Relaxed point defects in Ba5Nb2O11 (C2/c)

Each is one defect in a periodic cell, named by the atoms that it adds and removes. Nearby atoms may have rearranged, and its site needn't be the most stable one. Unless it was free, the lattice is the bulk crystal's, which may come from another functional.

One interstitial Fe atom (Ba30FeNb12O66, charge +2, atomic moments summing to 1.9 μB), loosely relaxed in r2SCAN:
109
Lattice="0 -10.4596 0 9.1152 -5.2298 0.0353 -0.5284 0 18.3632" pbc="T T T"
O 2.251 -11.112 0.07
O 2.976 -9.802 0.063
Fe 6.57 -6.001 0.12
Ba 0.251 -9.036 0.382
O 4.931 -5.978 0.448
Ba 3.196 -3.547 0.448
Ba 5.559 -8.861 0.49
O 7.417 -7.056 1.557
O 1.048 -2.748 1.976
O 6.388 -10.603 2.114
O 4.514 -12.87 2.243
O 7.367 -13.268 2.322
O 1.423 -7.694 2.251
O 0.233 -10.438 2.438
O 3.011 -5.313 2.378
O 4.288 -8.107 2.517
Ba 0.032 -5.315 2.483
Ba 2.897 -10.562 2.687
Ba 5.775 -5.104 2.907
Nb 8.884 -6.956 2.999
Nb 6.075 -12.16 3.166
Nb 2.906 -7.032 3.241
O 8.636 -8.504 4.357
O 7.622 -6.101 4.48
O 1.242 -1.295 4.49
Ba 8.954 -13.937 4.589
O 4.691 -11.269 4.589
O 5.712 -13.739 4.747
O 7.35 -11.618 4.672
O 2.592 -8.525 4.747
O 4.275 -6.36 4.709
O 1.556 -6.095 4.68
Ba 2.836 -3.542 4.692
Ba 5.835 -8.734 4.779
Nb 8.939 -7.001 5.957
Nb 5.815 -12.204 6.133
Nb 2.759 -6.952 6.17
Ba 2.846 -10.451 6.691
Ba 8.819 -10.452 6.68
Ba 5.903 -5.28 6.657
O 7.402 -7.73 6.849
O -0.049 -0.096 6.813
O 3.109 -5.246 6.945
O 1.142 -2.743 6.914
O 6.003 -10.486 6.982
O 4.125 -7.98 7.034
O 4.288 -12.767 7.142
O 7.131 -13.1 7.216
O 1.277 -7.482 7.259
Ba 8.836 -14.145 8.819
Ba 5.888 -8.521 8.799
Ba 2.824 -3.653 8.814
O 5.173 -5.818 9.145
O 2.168 -10.11 9.234
O 8.099 -9.921 9.239
O 6.671 -5.744 9.172
O 0.473 -4.763 9.179
O 3.668 -10.081 9.269
Ba 5.808 -11.955 9.525
Ba -0.188 -1.955 9.457
Ba 2.856 -7.268 9.604
O 7.252 -13.4 11.155
O 0.976 -7.729 11.208
O 4.127 -2.576 11.217
O -0.089 -10.437 11.252
O 2.908 -5.182 11.269
O 1.26 -2.742 11.394
O 7.158 -7.75 11.492
O 5.987 -10.412 11.632
Ba 5.777 -5.29 11.641
Ba -0.201 -5.258 11.672
Ba 2.78 -10.496 11.772
O 4.252 -8.063 11.783
Nb -0.332 -8.76 12.139
Nb 2.783 -3.542 12.228
Nb 5.912 -8.728 12.49
O 7.468 -14.872 13.623
O 8.63 -12.442 13.593
Ba 5.77 -12.307 13.593
O 1.5 -4.449 13.649
Ba -0.194 -1.71 13.559
O 1.03 -9.452 13.658
O 4.152 -4.108 13.712
O 2.662 -1.962 13.723
Ba 2.628 -6.977 13.77
O 7.209 -9.186 14.006
O 4.589 -9.828 14.149
O 5.572 -7.201 14.087
Nb -0.417 -8.785 15.092
Nb 2.697 -3.477 15.188
Nb 5.503 -8.715 15.417
Ba -0.34 -5.356 15.625
Ba 5.693 -5.041 15.586
O 7.185 -13.103 15.878
Ba 2.444 -10.537 15.855
O 1 -7.844 15.928
O 1.045 -2.833 15.863
O -0.388 -10.422 16.075
O 2.835 -5.172 16.065
O 3.937 -12.972 16.32
O 3.94 -8.29 16.343
O 6.347 -9.896 16.668
O 6.37 -7.125 17.118
Ba -0.338 -2.227 17.828
Ba 5.974 -12.211 17.968
Ba 2.18 -6.916 17.963
O 6.357 -4.38 18.134
O -0.487 -6.244 18.234
O 0.282 -4.96 18.244

One interstitial Fe atom (Ba30FeNb12O66, charge +4, atomic moments summing to 2 μB), loosely relaxed in r2SCAN:
109
Lattice="0 -10.4596 0 9.1152 -5.2298 0.0353 -0.5284 0 18.3632" pbc="T T T"
O 3.135 -9.429 0.038
Ba 0.535 -8.422 0.051
O 5.632 -5.687 0.129
O 0.939 -5.538 0.077
O 6.854 -4.858 0.074
Ba 5.95 -8.727 0.343
Ba 3.074 -3.449 0.409
Fe 7.275 -14.405 1.631
O 5.511 -3.205 1.768
O 5.69 -10.809 1.965
O 7.629 -7.892 2.115
O 1.382 -2.273 2.084
O 8.561 -5.13 2.179
O 7.829 -12.904 2.398
O 1.479 -8.005 2.375
O 4.346 -7.861 2.394
O 2.891 -5.328 2.354
Ba -0.065 -5.249 2.515
Ba 2.887 -10.362 2.557
Ba 5.689 -5.685 2.912
Nb 5.946 -12.237 3.163
Nb 8.975 -7.003 3.154
Nb 2.808 -7.032 3.251
O 4.385 -11.86 4.259
O -0.007 -3.285 4.441
O 7.09 -11.324 4.512
O 0.994 -0.786 4.54
O 7.475 -6.426 4.616
Ba 8.974 -13.977 4.697
O 6.109 -13.811 4.671
Ba 5.842 -8.778 4.717
O 1.427 -6.33 4.662
O 2.976 -8.569 4.76
O 4.115 -6.178 4.804
Ba 2.759 -3.647 4.784
Nb 5.866 -12.328 6.095
Nb 8.818 -6.977 6.098
Nb 2.813 -7.037 6.212
Ba 2.754 -10.563 6.582
Ba 8.908 -10.484 6.639
O 5.528 -10.551 6.729
Ba 5.807 -5.305 6.719
O 7.46 -8.007 6.943
O 4.418 -2.729 6.925
O 1.241 -2.528 6.916
O 8.669 -5.353 7.027
O 2.615 -5.319 7.044
O 1.377 -7.966 7.059
O 7.309 -12.811 7.19
O 4.275 -7.659 7.273
Ba 5.845 -8.898 8.842
Ba -0.204 -8.816 8.879
Ba 2.738 -3.435 8.873
O 2.015 -10.502 9.149
O 3.351 -11.052 9.154
O 8.272 -9.98 9.206
O 0.453 -5.373 9.181
O 6.436 -5.539 9.257
O 5.21 -4.761 9.252
Ba 5.724 -12.288 9.645
Ba 2.764 -6.865 9.6
Ba 8.748 -7.024 9.654
O 4.562 -7.838 11.101
O 7.566 -13.044 11.15
O 1.3 -8.076 11.297
O 1.434 -2.618 11.254
O 8.772 -15.647 11.427
O 5.84 -10.381 11.39
O 2.806 -5.166 11.486
O 4.271 -2.663 11.546
O 7.382 -7.974 11.578
Ba 2.714 -10.498 11.785
Ba 8.767 -10.398 11.839
Ba 5.76 -5.211 11.853
Nb -0.254 -8.694 12.227
Nb 5.753 -8.698 12.311
Nb 2.734 -3.491 12.374
O -0.239 -7.122 13.627
O 7.375 -14.585 13.687
O 4.337 -9.365 13.662
O 1.301 -4.13 13.745
Ba -0.344 -1.691 13.748
Ba 5.712 -12.13 13.764
O 0.963 -9.528 13.767
O 5.81 -7.132 13.785
Ba 2.664 -6.913 13.832
O 7.005 -9.554 13.932
O 4.029 -4.188 13.915
O 2.698 -1.87 13.873
Nb -0.414 -8.655 15.117
Nb 5.691 -8.682 15.261
Nb 2.62 -3.36 15.317
Ba 2.613 -10.324 15.812
Ba -0.308 -5.172 15.789
Ba 5.666 -5.189 15.757
O 7.259 -12.936 15.988
O 4.198 -7.715 16.027
O 1.04 -7.813 16.088
O 2.537 -5.104 16.111
O 8.557 -15.497 16.167
O 5.322 -10.291 16.24
O 1.105 -2.655 16.269
O 7.018 -7.961 16.42
O 3.957 -2.679 16.496
Ba 5.804 -12.147 17.88
Ba 2.775 -6.796 17.91
Ba 8.593 -6.782 18.036
O 8.05 -10.931 18.355
O 1.762 -10.655 18.367

One interstitial Fe atom (Ba30FeNb12O66, atomic moments summing to 2 μB), loosely relaxed in r2SCAN:
109
Lattice="0 -10.4596 0 9.1152 -5.2298 0.0353 -0.5284 0 18.3632" pbc="T T T"
O 2.171 -10.824 0.058
O 3.579 -10.301 0.075
O 0.735 -4.832 0.055
Ba 2.724 -3.16 0.279
Ba 5.805 -8.722 0.425
Ba 9.096 -13.942 0.47
Fe 5.157 -4.705 0.685
O 5.004 -2.987 1.84
O 3.611 -5.381 1.898
O 1.796 -7.712 2.037
O 6.113 -10.73 2.108
O 7.887 -7.969 2.087
O -0.023 -0.155 2.346
O 1.69 -2.529 2.502
O 7.74 -13.043 2.56
Ba 8.991 -10.557 2.594
Ba 2.918 -10.365 2.641
O 4.612 -8.007 2.578
Ba 6.293 -5.318 3.009
Nb 6.032 -12.339 3.086
Nb 3.162 -6.871 3.064
Nb 0.05 -1.884 3.199
O 4.582 -11.653 4.381
O 1.733 -6.104 4.365
O 2.892 -8.49 4.647
O 6.081 -13.817 4.722
O 7.25 -11.381 4.693
Ba 6.023 -8.789 4.724
Ba 0.007 -8.737 4.651
O 7.665 -6.463 4.668
O 4.345 -6.16 4.692
O 0.062 -3.351 4.675
Ba 2.927 -3.506 4.758
O 1.196 -0.896 4.785
Nb 2.877 -6.964 6.038
Nb 5.946 -12.225 6.08
Nb -0.162 -1.713 6.166
Ba 2.931 -10.47 6.654
Ba -0.148 -5.215 6.659
O 1.304 -7.706 6.846
Ba 5.894 -5.253 6.761
O 4.405 -13.009 6.947
O 5.699 -10.485 6.86
O 2.723 -5.251 6.915
O 7.495 -7.88 7.032
O 4.229 -7.709 7.146
O 8.732 -5.277 7.101
O 1.24 -2.474 7.226
O 7.255 -12.917 7.264
Ba 5.823 -8.78 8.869
Ba -0.093 -8.648 8.858
Ba 2.845 -3.51 8.859
O 2.344 -9.785 9.136
O 3.55 -10.67 9.209
O 8.185 -10.099 9.202
O 0.387 -5.596 9.208
O 5.032 -4.985 9.235
O 6.24 -5.868 9.279
Ba 5.736 -12.171 9.576
Ba 8.685 -6.991 9.617
Ba 2.77 -6.9 9.564
O 7.545 -12.985 11.147
O 1.469 -2.508 11.114
O 8.787 -15.562 11.343
O 4.46 -7.772 11.257
O 5.768 -10.368 11.412
O 2.647 -5.134 11.447
O 1.252 -7.948 11.463
O 4.27 -2.739 11.466
O 7.311 -7.939 11.572
Ba 2.64 -10.413 11.723
Ba 8.734 -10.449 11.779
Ba 5.665 -5.225 11.817
Nb -0.342 -8.674 12.271
Nb 5.722 -8.717 12.35
Nb 2.673 -3.433 12.295
O 7.236 -14.509 13.616
O 4.205 -9.347 13.646
O 1.133 -4.013 13.632
Ba 2.589 -6.932 13.745
Ba 5.577 -12.142 13.791
O 0.785 -9.612 13.815
O -0.254 -7.138 13.751
Ba 8.632 -6.904 13.803
O 2.685 -1.873 13.769
O 6.898 -9.557 13.9
O 5.745 -7.141 13.875
O 3.858 -4.27 13.865
Nb 8.518 -13.945 15.232
Nb 2.449 -3.407 15.22
Nb 5.485 -8.695 15.279
Ba 2.485 -10.412 15.814
Ba 8.589 -10.395 15.806
O 7.139 -12.877 15.977
O 5.223 -10.434 16.024
Ba 5.418 -5.171 15.953
O 2.258 -5.147 15.99
O 3.964 -7.867 16.056
O 8.16 -5.181 16.064
O 0.959 -2.544 16.104
O 0.851 -8.187 16.301
O 3.809 -2.702 16.354
O 6.873 -8.171 16.499
Ba 5.615 -12.084 17.939
Ba 2.266 -6.817 17.918
Ba 8.364 -6.829 17.984
O 4.783 -6.307 18.323
O 6.153 -4.116 18.344
O 8.352 -11.195 18.362

One interstitial Fe atom (Ba30FeNb12O66, charge -2), loosely relaxed in r2SCAN:
109
Lattice="0 -10.4596 0 9.1152 -5.2298 0.0353 -0.5284 0 18.3632" pbc="T T T"
O 8.41 -11.797 0.036
O 2.5 -10.97 0.031
O 3.214 -9.653 0.083
O 7.386 -5.156 0.327
Ba 3.092 -3.37 0.334
Ba 0.289 -8.879 0.367
Ba 5.985 -9.172 0.596
O 4.731 -12.61 2.032
O 7.789 -7.765 2.035
Ba 0.131 -5.303 2.125
O 1.639 -7.664 2.161
O 3.319 -5.318 2.219
O 0.287 -10.562 2.439
O 4.543 -7.989 2.413
O 1.59 -2.618 2.437
O 7.488 -13.32 2.464
O 6.615 -10.493 2.632
Ba 2.983 -10.527 2.673
Ba 6.135 -5.275 2.678
Nb 0.007 -1.845 3.149
Nb 6.148 -12.23 3.248
Nb 3.104 -6.971 3.15
Ba -0.006 -8.766 4.527
O 1.698 -6.083 4.532
O 4.782 -11.272 4.596
O 2.781 -8.536 4.627
O 7.734 -6.187 4.575
Ba 2.92 -3.558 4.619
O 5.73 -13.795 4.654
Ba 6.024 -8.776 4.688
O 8.969 -8.557 4.675
O 4.339 -6.308 4.733
O 1.346 -1.128 4.826
O 7.443 -11.82 4.976
Nb 2.777 -6.961 6.068
Nb -0.117 -1.778 6.096
Nb 5.857 -12.264 6.178
Ba 2.916 -10.415 6.643
Ba 5.969 -5.339 6.61
Ba 8.922 -10.424 6.695
O 4.114 -12.839 6.789
O 7.383 -7.779 6.906
O 1.213 -7.692 6.91
O 8.901 -5.324 7.032
O 5.963 -10.59 7.093
O 4.114 -7.925 7.055
O 2.773 -5.326 7.081
O 1.062 -2.689 7.311
O 6.795 -13.347 7.46
Ba -0.24 -8.76 8.791
Ba 5.774 -8.537 8.826
Ba 3.074 -3.418 8.786
O 5.02 -5.645 9.096
O 3.629 -10.588 9.221
O 2.349 -9.801 9.172
O 6.494 -5.848 9.204
O 8.809 -11.232 9.253
O 8.083 -9.922 9.263
Ba 2.686 -6.99 9.512
Ba 8.777 -7.031 9.535
Ba 5.995 -11.831 9.636
O 1.415 -2.777 10.976
O 7.32 -13.477 11.078
O 4.277 -13.091 11.257
O 0.023 -10.42 11.309
O 4.381 -8.096 11.298
O 2.874 -5.172 11.326
O 1.084 -7.76 11.382
O 7.259 -7.832 11.604
Ba 5.681 -5.224 11.638
Ba 2.731 -10.356 11.724
O 6.093 -10.426 11.814
Ba -0.292 -5.195 11.762
Nb 8.754 -13.978 12.223
Nb 2.772 -3.43 12.16
Nb 5.771 -8.644 12.483
O 1.318 -4.192 13.516
O 2.579 -1.873 13.54
O 7.464 -14.906 13.561
O 8.544 -12.43 13.637
O 3.996 -4.142 13.698
Ba -0.295 -1.662 13.654
Ba 5.589 -12.154 13.825
O 1.026 -9.363 13.774
O 5.424 -7.103 13.799
Ba 2.524 -6.901 13.781
O 4.443 -9.61 13.888
O 7.085 -9.079 14.255
Nb 2.454 -3.454 15.113
Nb 8.665 -13.95 15.168
Nb 5.486 -8.673 15.443
Ba 5.611 -5.069 15.436
O 7.004 -13.261 15.824
Ba 2.55 -10.464 15.846
O 2.33 -5.136 15.943
O 0.997 -2.517 15.856
O -0.446 -10.399 16.008
O 3.8 -7.948 15.995
O 3.861 -2.529 16.045
O 0.795 -7.778 16.191
Ba 8.558 -10.562 16.269
O 5.576 -10.278 16.461
O 6.337 -7.473 16.85
O 4.372 -5.071 17.867
Ba 5.723 -12.773 18.023
Ba 2.444 -6.855 17.981
Fe 5.663 -6.196 18.007
Ba -0.359 -1.786 18.012
O 0.318 -4.205 18.311

One interstitial Fe atom (Ba30FeNb12O66, charge -1, atomic moments summing to 3 μB), loosely relaxed in r2SCAN:
109
Lattice="0 -10.4596 0 9.1152 -5.2298 0.0353 -0.5284 0 18.3632" pbc="T T T"
Fe 5.975 -5.25 0.046
O 2.253 -10.994 0.058
O 3.74 -10.829 0.125
Ba 0.113 -8.785 0.414
Ba 5.768 -8.722 0.474
Ba 3.051 -3.256 0.46
O 4.873 -6.468 0.571
O 7.807 -8.03 2.068
O 6.055 -10.647 2.182
O 1.747 -8.068 2.217
O 2.867 -5.377 2.274
O 8.948 -5.389 2.26
O 4.778 -2.828 2.268
O 7.699 -12.971 2.415
O 1.535 -2.527 2.407
Ba -0.032 -5.242 2.552
Ba 2.963 -10.498 2.681
O 4.546 -7.987 2.72
Ba 5.92 -5.296 2.912
Nb 6.102 -12.253 3.166
Nb 2.976 -7.019 3.213
Nb 9.021 -7.048 3.164
O 4.577 -11.568 4.544
Ba -0.073 -8.74 4.615
O 1.478 -6.372 4.556
O 7.566 -6.415 4.564
Ba 2.885 -3.523 4.649
O 7.243 -11.34 4.72
Ba 5.983 -8.826 4.735
O -0.006 -3.33 4.684
O 1.143 -0.897 4.687
O 6.154 -13.781 4.758
O 2.955 -8.551 4.833
O 4.162 -6.092 4.764
Nb 5.876 -12.203 6.113
Nb 8.918 -6.971 6.121
Nb 2.813 -6.969 6.152
Ba 2.847 -10.503 6.669
Ba 8.923 -10.487 6.693
Ba 5.888 -5.255 6.699
O 2.583 -5.217 6.936
O 8.705 -5.24 6.923
O 4.389 -13.065 6.958
O 5.663 -10.482 6.963
O 7.442 -7.815 7.018
O 1.334 -7.778 7.054
O 1.199 -2.379 7.229
O 7.262 -12.819 7.285
O 4.227 -7.56 7.304
Ba -0.246 -8.779 8.837
Ba 2.82 -3.52 8.836
Ba 5.834 -8.761 8.873
O 3.477 -10.729 9.224
O 2.194 -9.953 9.175
O 8.224 -9.944 9.216
O 0.389 -5.495 9.231
O 6.523 -5.482 9.238
O 5.282 -4.639 9.192
Ba 5.72 -12.173 9.563
Ba 2.65 -6.967 9.56
Ba 8.733 -6.975 9.575
O 1.447 -2.498 11.134
O 7.537 -12.965 11.185
O 4.496 -7.716 11.21
O 2.714 -5.104 11.347
O -0.32 -10.357 11.368
O 5.76 -10.332 11.406
O 1.264 -7.975 11.443
O 7.311 -7.902 11.542
O 4.262 -2.671 11.48
Ba 2.658 -10.436 11.737
Ba 5.699 -5.193 11.724
Ba 8.717 -10.425 11.766
Nb -0.328 -8.669 12.267
Nb 5.73 -8.674 12.34
Nb 2.679 -3.444 12.268
O 7.264 -14.514 13.621
O 4.207 -9.282 13.637
O 1.166 -4.027 13.582
Ba 5.62 -12.088 13.743
O -0.162 -7.14 13.717
Ba 2.608 -6.939 13.739
Ba 8.717 -6.886 13.737
O 0.851 -9.583 13.808
O 3.878 -4.288 13.781
O 2.72 -1.874 13.779
O 6.911 -9.545 13.87
O 5.777 -7.134 13.857
Nb 8.634 -13.928 15.234
Nb 2.516 -3.411 15.21
Nb 5.491 -8.683 15.296
Ba 5.609 -5.079 15.538
Ba 8.612 -10.354 15.747
O 7.264 -12.775 15.859
Ba 2.519 -10.449 15.866
O 2.272 -5.18 15.899
O 5.213 -10.444 15.979
O 8.305 -5.192 16.013
O 1.03 -2.552 16.044
O 4.023 -7.825 16.124
O 0.959 -8.214 16.331
O 3.916 -2.789 16.312
O 6.9 -8.206 16.491
O 6.45 -14.387 17.929
Ba 5.714 -12.062 17.932
Ba 2.119 -6.637 17.945
Ba 8.521 -6.986 18.001
O 0.175 -4.66 18.326
O 8.477 -11.155 18.352

One interstitial Fe atom (Ba30FeNb12O66, charge +1, atomic moments summing to 2.9 μB), loosely relaxed in r2SCAN:
109
Lattice="0 -10.4596 0 9.1152 -5.2298 0.0353 -0.5284 0 18.3632" pbc="T T T"
O 2.336 -10.783 0.01
O 4.83 -4.952 0.041
O 3.381 -9.703 0.054
O 7.297 -5.074 0.18
Ba 0.213 -8.756 0.296
Ba 2.841 -3.367 0.296
Ba 5.95 -8.573 0.418
Fe 6.078 -3.977 0.789
O 4.871 -13.158 1.638
O 7.295 -13.473 1.95
O 6.178 -10.635 2.073
O 7.666 -7.726 2.193
O 1.412 -7.626 2.215
O 4.387 -7.829 2.326
O 0.241 -10.527 2.413
O 3.04 -5.258 2.396
O 1.452 -2.673 2.399
Ba -0.042 -5.16 2.533
Ba 2.954 -10.413 2.573
Nb 6.053 -12.262 3.019
Ba 5.956 -5.602 2.975
Nb 2.88 -6.957 3.202
Nb 0.003 -1.756 3.217
O 4.648 -11.563 4.274
O 7.43 -11.788 4.374
O 5.787 -3.426 4.529
Ba -0.085 -8.829 4.621
O 2.777 -8.591 4.609
Ba 5.925 -8.785 4.703
O 8.812 -8.609 4.708
O 7.741 -6.156 4.699
O 1.608 -6.135 4.66
Ba 2.826 -3.603 4.678
O 4.288 -6.375 4.776
O 1.295 -1.236 4.805
Nb 5.844 -12.404 5.969
Nb 2.84 -7.043 6.149
Nb 8.908 -7.111 6.216
O 5.955 -10.609 6.63
Ba 2.824 -10.491 6.643
Ba 8.882 -10.606 6.67
Ba 5.885 -5.341 6.785
O 4.293 -12.971 6.86
O 1.281 -7.824 6.927
O 7.202 -13.196 7.019
O 4.188 -7.998 7.114
O 7.283 -7.72 7.057
O 2.919 -5.407 7.122
O -0.035 -0.213 7.101
O 1.005 -2.906 7.245
Ba 5.775 -9.005 8.821
Ba -0.182 -8.758 8.863
Ba 2.87 -3.481 8.879
O 3.584 -10.852 9.154
O 8.05 -10.324 9.193
O 2.496 -9.813 9.176
O 0.243 -5.83 9.189
O 5.27 -4.592 9.225
O 6.64 -5.193 9.292
Ba 5.824 -12.301 9.594
Ba 2.734 -6.968 9.588
Ba 8.665 -7.016 9.63
O 4.674 -7.702 11.072
O 1.476 -2.579 11.093
O 7.53 -13.038 11.276
O -0.165 -10.361 11.354
O 5.764 -10.356 11.441
O 2.809 -5.12 11.397
O 4.287 -13.101 11.527
O 1.293 -7.893 11.508
O 7.418 -7.965 11.607
Ba 2.731 -10.452 11.728
Ba 8.754 -10.46 11.771
Ba 5.706 -5.166 11.814
Nb -0.259 -8.702 12.296
Nb 5.767 -8.673 12.316
Nb 2.698 -3.437 12.294
O 4.229 -9.151 13.617
O 1.252 -4.103 13.619
O 7.367 -14.611 13.686
Ba 5.682 -12.126 13.758
O -0.331 -7.099 13.767
Ba 2.597 -6.858 13.834
O 2.671 -1.852 13.757
Ba -0.387 -1.644 13.767
O 0.93 -9.473 13.851
O 6.943 -9.495 13.908
O 5.813 -7.064 13.855
O 3.969 -4.204 13.884
Nb 2.581 -3.371 15.234
Nb 8.611 -13.88 15.25
Nb 5.585 -8.566 15.255
Ba -0.412 -5.11 15.735
Ba 2.524 -10.362 15.802
O 5.199 -10.313 15.942
Ba 5.586 -5.091 15.942
O 1.034 -2.548 16.042
O 8.503 -15.58 16.121
O 7.092 -13.047 16.075
O 2.359 -5.086 16.05
O 4.186 -7.636 16.209
O 0.888 -7.863 16.271
O 3.893 -2.591 16.359
O 6.968 -8.075 16.482
Ba 5.682 -11.827 17.822
Ba 2.456 -6.772 18.017
Ba -0.514 -1.674 18
O 7.997 -10.797 18.353
O 0.174 -4.831 18.353

One interstitial Fe atom (Ba30FeNb12O66, charge +3, atomic moments summing to 4.6 μB), loosely relaxed in r2SCAN:
109
Lattice="0 -10.4596 0 9.1152 -5.2298 0.0353 -0.5284 0 18.3632" pbc="T T T"
O 2.353 -10.726 0.012
O 3.527 -9.849 0.043
O 4.817 -4.969 0.118
O 7.275 -4.991 0.115
Ba 0.189 -8.701 0.293
Ba 2.835 -3.357 0.31
Ba 5.898 -8.532 0.454
Fe 6.06 -3.946 0.786
O 4.882 -13.105 1.592
O 7.268 -13.517 1.983
O 6.289 -10.639 2.029
O 1.411 -7.656 2.247
O 7.631 -7.693 2.172
O 0.217 -10.524 2.366
O 4.367 -7.834 2.37
O 3.02 -5.251 2.408
O 1.413 -2.674 2.374
Ba 2.906 -10.385 2.605
Ba -0.035 -5.15 2.572
Nb 6.055 -12.225 3.016
Ba 5.918 -5.571 2.984
Nb 2.862 -6.944 3.224
Nb -0.03 -1.74 3.193
O 4.66 -11.507 4.245
O 7.429 -11.784 4.374
O 5.744 -3.395 4.53
Ba -0.097 -8.828 4.612
O 2.756 -8.572 4.649
Ba 5.907 -8.765 4.708
O 8.799 -8.592 4.694
O 1.596 -6.113 4.681
O 7.713 -6.146 4.682
Ba 2.799 -3.583 4.685
O 4.278 -6.365 4.797
O 1.272 -1.204 4.776
Nb 5.827 -12.386 5.972
Nb 8.901 -7.096 6.2
Nb 2.824 -7.032 6.175
O 5.952 -10.593 6.645
Ba 8.861 -10.592 6.613
Ba 2.81 -10.479 6.608
Ba 5.877 -5.322 6.731
O 4.269 -12.929 6.865
O 7.168 -13.189 7.031
O 1.25 -7.771 6.961
O 7.275 -7.696 7.043
O -0.04 -0.197 7.083
O 4.14 -8.014 7.158
O 2.944 -5.398 7.155
O 0.994 -2.902 7.224
Ba 5.802 -8.922 8.823
Ba -0.223 -8.759 8.845
Ba 2.86 -3.46 8.872
O 3.529 -10.796 9.168
O 8.08 -10.294 9.203
O 2.396 -9.891 9.186
O 0.199 -5.798 9.181
O 5.358 -4.556 9.237
O 6.586 -5.315 9.271
Ba 5.802 -12.239 9.601
Ba 2.729 -6.992 9.598
Ba 8.709 -7 9.636
O 4.654 -7.683 11.109
O 1.482 -2.532 11.134
O 7.533 -13.01 11.239
O -0.213 -10.34 11.332
O 2.773 -5.094 11.342
O 5.749 -10.34 11.432
O 4.291 -13.106 11.505
O 1.282 -7.89 11.496
O 7.404 -7.957 11.58
Ba 2.72 -10.439 11.785
Ba 8.753 -10.442 11.825
Ba 5.718 -5.179 11.848
Nb -0.275 -8.687 12.283
Nb 5.767 -8.67 12.328
Nb 2.714 -3.44 12.294
O 4.24 -9.123 13.634
O 1.259 -4.092 13.631
O 7.345 -14.567 13.68
Ba 5.694 -12.137 13.749
Ba -0.361 -1.655 13.733
O 0.914 -9.515 13.81
O -0.298 -7.107 13.77
Ba 2.615 -6.876 13.825
O 2.712 -1.862 13.785
O 6.963 -9.512 13.898
O 5.878 -7.084 13.915
O 3.967 -4.238 13.853
Nb 8.622 -13.904 15.241
Nb 2.596 -3.384 15.241
Nb 5.626 -8.6 15.285
Ba -0.383 -5.138 15.702
Ba 2.52 -10.364 15.764
O 5.161 -10.369 15.87
Ba 5.57 -5.086 15.908
O 2.374 -5.116 16.037
O 7.157 -13.028 16.11
O 8.467 -5.159 16.078
O 1.079 -2.559 16.093
O 0.957 -7.959 16.244
O 4.274 -7.634 16.267
O 3.951 -2.679 16.371
O 7.006 -8.295 16.586
Ba 5.68 -11.789 17.781
Ba 8.568 -6.869 18.008
Ba 2.459 -6.788 17.994
O 8.235 -11.087 18.358
O 0.226 -4.945 18.363
